Relaxed surfaces of CuLi3S2Se2Cs4 (P-4m2)

Miller indices refer to the conventional cell with roughly a = 9.0 Å, c = 7.9 Å. A slab's termination, or an adsorbate's site, needn't be the most stable one. Unless it was free, the lattice is the bulk crystal's, which may come from another functional.

A (001) slab (16 Cs, 4 Cu, 12 Li, 8 S and 8 Se atoms), relaxed in r2SCAN+rVV10:
48
Lattice="8.9536 0 0 0 8.9536 0 0 0 29.7248" pbc="T T F"
Cs 2.146 0 8.187
Cs 6.808 0 8.187
Cs 2.158 4.477 8.247
Cs 6.795 4.477 8.247
Se 4.477 2.277 9.604
Se 4.477 6.677 9.604
S 0 2.162 9.74
S 0 6.792 9.74
Cu 0 0 10.914
Li 4.477 0 10.924
Li 2.174 2.16 10.927
Li 6.779 2.16 10.927
Li 0 4.477 10.937
Cu 4.477 4.477 10.911
Li 2.174 6.793 10.927
Li 6.779 6.793 10.927
S 2.176 0 12.145
S 6.777 0 12.145
Se 2.281 4.477 12.228
Se 6.672 4.477 12.228
Cs 0 2.16 13.624
Cs 4.477 2.165 13.617
Cs 0 6.793 13.624
Cs 4.477 6.789 13.617
Cs 2.16 0 16.101
Cs 6.793 0 16.101
Cs 2.165 4.477 16.107
Cs 6.789 4.477 16.107
Se 4.477 2.281 17.497
Se 4.477 6.672 17.497
S 0 2.176 17.58
S 0 6.777 17.58
Cu 0 0 18.81
Li 4.477 0 18.788
Li 2.16 2.174 18.798
Li 6.793 2.174 18.798
Li 0 4.477 18.801
Cu 4.477 4.477 18.814
Li 2.16 6.779 18.798
Li 6.793 6.779 18.798
S 2.162 0 19.985
S 6.792 0 19.985
Se 2.277 4.477 20.121
Se 6.677 4.477 20.121
Cs 0 2.146 21.538
Cs 4.477 2.158 21.477
Cs 0 6.808 21.538
Cs 4.477 6.795 21.477

A (100) slab (16 Cs, 4 Cu, 12 Li, 8 S and 8 Se atoms), relaxed in r2SCAN+rVV10 with the first 24 atoms held:
48
Lattice="7.9211 0 0 0 8.9536 0 0 0 32.0754" pbc="T T F"
S 1.229 0 12.632
Cs 5.209 0 12.614
Li 0 2.163 12.618
Cs 5.229 4.477 12.623
Li 0 6.791 12.618
Se 1.33 4.477 12.72
Li 0.009 0 14.932
Cs 2.693 2.168 14.932
Se 6.591 2.265 14.932
Cu 0 4.477 14.932
Se 6.591 6.688 14.932
Cs 2.693 6.785 14.932
Se 1.33 4.477 17.144
S 1.229 0 17.231
Cs 5.209 0 17.25
Li 0 2.163 17.246
Cs 5.229 4.477 17.24
Li 0 6.791 17.246
Cu 0 0 19.409
Cs 2.712 2.159 19.409
S 6.692 2.177 19.409
Li 7.912 4.477 19.409
Cs 2.712 6.795 19.409
S 6.692 6.776 19.409
Cs 5.632 0 8.019
Cs 5.429 4.477 7.971
Se 1.362 4.477 8.294
S 1.197 0 8.481
Li 0.394 2.196 8.689
Li 0.394 6.757 8.689
S 6.596 2.223 10.401
S 6.596 6.731 10.401
Cs 2.926 2.183 10.479
Li -0.001 4.477 10.472
Cs 2.926 6.77 10.479
Cu 0.214 0 10.556
Cs 5.05 4.477 21.501
S 1.27 0 21.62
Cs 5.051 0 21.584
Li 7.893 2.181 21.56
Li 7.893 6.773 21.56
Se 1.419 4.477 21.682
Cu 7.536 4.477 23.356
Li 7.569 0 23.457
Se 6.622 2.3 23.824
Se 6.622 6.653 23.824
Cs 2.388 2.259 24.233
Cs 2.388 6.695 24.233

A (001) slab (24 Cs, 6 Cu, 18 Li, 12 S and 12 Se atoms), relaxed in r2SCAN+rVV10 with the first 24 atoms held:
72
Lattice="8.9536 0 0 0 8.9536 0 0 0 37.6459" pbc="T T F"
Cs 2.159 0 16.111
Cs 6.795 0 16.111
Cs 2.168 4.477 16.13
Cs 6.785 4.477 16.13
Se 4.477 2.265 17.493
Se 4.477 6.688 17.493
S 0 2.177 17.594
S 0 6.776 17.594
Cu 0 0 18.823
Li 4.477 0 18.832
Li 2.163 2.163 18.823
Li 6.791 2.163 18.823
Li 0 4.477 18.814
Cu 4.477 4.477 18.823
Li 2.163 6.791 18.823
Li 6.791 6.791 18.823
S 2.177 0 20.052
S 6.776 0 20.052
Se 2.265 4.477 20.153
Se 6.688 4.477 20.153
Cs 0 2.159 21.535
Cs 4.477 2.168 21.516
Cs 0 6.795 21.535
Cs 4.477 6.785 21.516
Cs 2.146 0 8.187
Cs 6.808 0 8.187
Cs 2.158 4.477 8.247
Cs 6.795 4.477 8.247
Se 4.477 2.277 9.604
Se 4.477 6.677 9.604
S 0 2.162 9.74
S 0 6.792 9.74
Cu 0 0 10.914
Li 4.477 0 10.924
Li 2.174 2.16 10.927
Li 6.779 2.16 10.927
Li 0 4.477 10.937
Cu 4.477 4.477 10.911
Li 2.174 6.793 10.927
Li 6.779 6.793 10.927
S 2.176 0 12.145
S 6.777 0 12.145
Se 2.281 4.477 12.228
Se 6.672 4.477 12.228
Cs 0 2.16 13.624
Cs 4.477 2.165 13.617
Cs 0 6.793 13.624
Cs 4.477 6.789 13.617
Cs 2.16 0 24.022
Cs 6.793 0 24.022
Cs 2.165 4.477 24.029
Cs 6.789 4.477 24.029
Se 4.477 2.281 25.418
Se 4.477 6.672 25.418
S 0 2.176 25.501
S 0 6.777 25.501
Cu 0 0 26.731
Li 4.477 0 26.709
Li 2.16 2.174 26.719
Li 6.793 2.174 26.719
Li 0 4.477 26.722
Cu 4.477 4.477 26.735
Li 2.16 6.779 26.719
Li 6.793 6.779 26.719
S 2.162 0 27.906
S 6.792 0 27.906
Se 2.277 4.477 28.042
Se 6.677 4.477 28.042
Cs 4.477 2.158 29.399
Cs 4.477 6.795 29.399
Cs 0 2.146 29.459
Cs 0 6.808 29.459
